Relaxed crystal structures

Li2CoW2O8 (P-1), relaxed in PBE:
{"group": "P-1", "cell": {"a": 4.962, "b": 5.668, "c": 5.922, "alpha": 108.63, "beta": 91.94, "gamma": 115.83}, "sites": [["Li", "2i", 0.4683, 0.9284, 0.2504], ["Co", "1a", 0, 0, 0], ["W", "2i", 0.2377, 0.4647, 0.6642], ["O", "2i", 0.0074, 0.7513, 0.1897], ["O", "2i", 0.0502, 0.7211, 0.6662], ["O", "2i", 0.4561, 0.2764, 0.5454], ["O", "2i", 0.4627, 0.2374, 0.0817]]}

Fe2WO6 (P42/mnm), relaxed in PBE:
{"group": "P4_2/mnm", "cell": {"a": 4.654, "c": 8.964}, "sites": [["W", "2a", 0, 0, 0], ["Fe", "4e", 0, 0, 0.3336], ["O", "4f", 0.2943, 0.2943, 0], ["O", "8j", 0.3022, 0.3022, 0.3404]]}

FeCrWO6 (Cmmm), relaxed in PBE:
{"group": "Cmmm", "cell": {"a": 6.579, "b": 6.55, "c": 8.899}, "sites": [["W", "2a", 0, 0, 0], ["W", "2c", 0.5, 0, 0.5], ["Fe", "4k", 0, 0, 0.335], ["Cr", "4l", 0, 0.5, 0.1658], ["O", "4g", 0.2993, 0, 0], ["O", "4j", 0, 0.2049, 0.5], ["O", "8o", 0.3058, 0, 0.3366], ["O", "8n", 0, 0.2007, 0.157]]}

Fe2W2O9 (I4/m), relaxed in PBE:
{"group": "I4/m", "cell": {"a": 6.644, "c": 13.378}, "sites": [["Fe", "4e", 0, 0, 0.1313], ["W", "4d", 0, 0.5, 0.25], ["O", "2a", 0, 0, 0], ["O", "16i", 0.0488, 0.2857, 0.1729]]}

CsFeWO5 (C2221), relaxed in PBE:
{"group": "C222_1", "cell": {"a": 5.867, "b": 21.817, "c": 6.055}, "sites": [["Cs", "4b", 0, 0.8239, 0.25], ["Fe", "4b", 0, 0.0412, 0.25], ["W", "4b", 0, 0.6435, 0.25], ["O", "4a", 0.0481, 0, 0], ["O", "8c", 0.2471, 0.0978, 0.3084], ["O", "8c", 0.5531, 0.1919, 0.4773]]}

Sr2NiWO6 (I4/m), relaxed in PBE:
{"group": "I4/m", "cell": {"a": 5.587, "c": 8.006}, "sites": [["Sr", "4d", 0, 0.5, 0.25], ["Ni", "2a", 0, 0, 0], ["W", "2b", 0, 0, 0.5], ["O", "4e", 0, 0, 0.2583], ["O", "8h", 0.2964, 0.2204, 0]]}

Cs2Fe2WO7 (C2), relaxed in PBE:
{"group": "C2", "cell": {"a": 10.467, "b": 6.058, "c": 8.917, "beta": 114.99}, "sites": [["Cs", "4c", 0.4047, 0.01, 0.2673], ["Fe", "4c", 0.1468, -0.0397, 0.4415], ["W", "2a", 0, 0.0578, 0], ["O", "2b", 0, -0.0466, 0.5], ["O", "4c", 0.2333, 0.2279, 0.4739], ["O", "4c", 0.0632, 0.8976, 0.1915], ["O", "4c", 0.1407, 0.228, 0.012]]}
